Relaxed crystal structures

Li3Ni3TiO8 (C2/m), relaxed in r2SCAN+U:
{"group": "C2/m", "cell": {"a": 10.125, "b": 5.707, "c": 5.741, "beta": 123.75}, "sites": [["Li", "2a", 0, 0, 0], ["Li", "4e", 0.25, 0.25, 0], ["Ni", "2c", 0, 0, 0.5], ["Ni", "4f", 0.25, 0.25, 0.5], ["Ti", "2d", 0, 0.5, 0.5], ["O", "4i", 0.2214, 0, 0.7025], ["O", "4i", 0.2645, 0, 0.2794], ["O", "8j", 0.0017, 0.2398, 0.726]]}

LiNi2O4 (Imma), relaxed in r2SCAN+U:
{"group": "Imma", "cell": {"a": 5.548, "b": 8.269, "c": 5.606}, "sites": [["Li", "4a", 0, 0, 0], ["Ni", "4b", 0, 0, 0.5], ["Ni", "4c", 0.25, 0.25, 0.25], ["O", "4e", 0, 0.25, 0.0332], ["O", "4e", 0, 0.25, 0.4706], ["O", "8g", 0.25, 0.0264, 0.25]]}

Li9Ni4Ti3O16 (R3m), relaxed in r2SCAN+U:
{"group": "R3m", "cell": {"a": 11.528, "c": 7.112}, "sites": [["Li", "9b", 0.086, 0.914, 0], ["Li", "18c", 0.0866, 0.4162, 0.9779], ["Ni", "3a", 0, 0, 0.3005], ["Ni", "9b", 0.1702, 0.8298, 0.6608], ["Ti", "9b", 0.243, 0.757, 0.316], ["O", "3a", 0, 0, 0.7881], ["O", "9b", 0.0815, 0.9185, 0.4951], ["O", "9b", 0.1727, 0.8273, 0.1605], ["O", "9b", 0.2515, 0.7485, 0.8189], ["O", "18c", 0.0895, 0.4208, 0.4825]]}

LiNi3O6 (R3), relaxed in r2SCAN+U:
{"group": "R3", "cell": {"a": 4.784, "c": 13.16}, "sites": [["Li", "3a", 0, 0, 0], ["Ni", "3a", 0, 0, 0.2022], ["Ni", "3a", 0, 0, 0.5195], ["Ni", "3a", 0, 0, 0.7128], ["O", "9b", 0.0095, 0.6926, 0.1154], ["O", "9b", 0.0447, 0.3582, 0.2741]]}

Ni2O3 (Cc), relaxed in r2SCAN+U:
{"group": "Cc", "cell": {"a": 8.333, "b": 4.907, "c": 9.224, "beta": 87.08}, "sites": [["Ni", "4a", 0.3333, 0.8339, 0.145], ["Ni", "4a", 0.6741, 0.8176, 0.1016], ["Ni", "4a", -0.006, 0.8316, 0.3564], ["Ni", "4a", 0.657, 0.8213, 0.3727], ["O", "4a", 0.3235, 0.1834, 0.2482], ["O", "4a", 0.011, 0.1618, 0.2495], ["O", "4a", 0.6573, 0.1351, 0.2491], ["O", "4a", 0.3186, 0.4443, 0.4854], ["O", "4a", 0.0045, 0.5325, 0.4833], ["O", "4a", 0.6379, 0.5036, 0.477]]}

Ni2O3 (R-3), relaxed in HSE06:
{"group": "R-3", "cell": {"a": 4.817, "c": 13.467}, "sites": [["Ni", "6c", 0, 0, 0.3566], ["Ni", "6c", 0, 0, 0.1598], ["O", "18f", 0.3142, 0.0205, 0.2433]]}

LiNi3Ti2O9 (P1), relaxed in r2SCAN+U:
{"group": "P1", "cell": {"a": 5.336, "b": 5.335, "c": 16.012, "alpha": 55.28, "beta": 55.19, "gamma": 55.15}, "sites": [["Ni", "1a", 0.345, 0.345, 0.115], ["Ni", "1a", 0.3539, 0.3438, 0.453], ["Ni", "1a", 0.3537, 0.3614, 0.7821], ["Ni", "1a", 0.8426, 0.8449, 0.2784], ["Ni", "1a", 0.8449, 0.8365, 0.6145], ["Ni", "1a", 0.8347, 0.8445, 0.9472], ["Li", "1a", 0.1363, 0.1368, 0.047], ["Ti", "1a", 0.1528, 0.1342, 0.3907], ["Ti", "1a", 0.151, 0.1677, 0.7101], ["Ti", "1a", 0.6571, 0.6377, 0.2069], ["Li", "1a", 0.6376, 0.6378, 0.5438], ["Ti", "1a", 0.6198, 0.6434, 0.8881], ["O", "1a", 0.5827, 0.928, 0.0785], ["O", "1a", 0.5679, 0.9614, 0.403], ["O", "1a", 0.5735, 0.9409, 0.7444], ["O", "1a", 0.9287, 0.2348, 0.1932], ["O", "1a", 0.9596, 0.2119, 0.5221], ["O", "1a", 0.9368, 0.2383, 0.8584], ["O", "1a", 0.2332, 0.5781, 0.3118], ["O", "1a", 0.2177, 0.5651, 0.6528], ["O", "1a", 0.2318, 0.5866, 0.9759], ["O", "1a", 0.4526, 0.0416, 0.253], ["O", "1a", 0.4539, 0.0556, 0.5879], ["O", "1a", 0.4662, 0.0432, 0.9138], ["O", "1a", 0.0333, 0.7415, 0.1554], ["O", "1a", 0.0579, 0.754, 0.4855], ["O", "1a", 0.0499, 0.7681, 0.8172], ["O", "1a", 0.7437, 0.4703, 0.0101], ["O", "1a", 0.7613, 0.4548, 0.3501], ["O", "1a", 0.7609, 0.4504, 0.686]]}
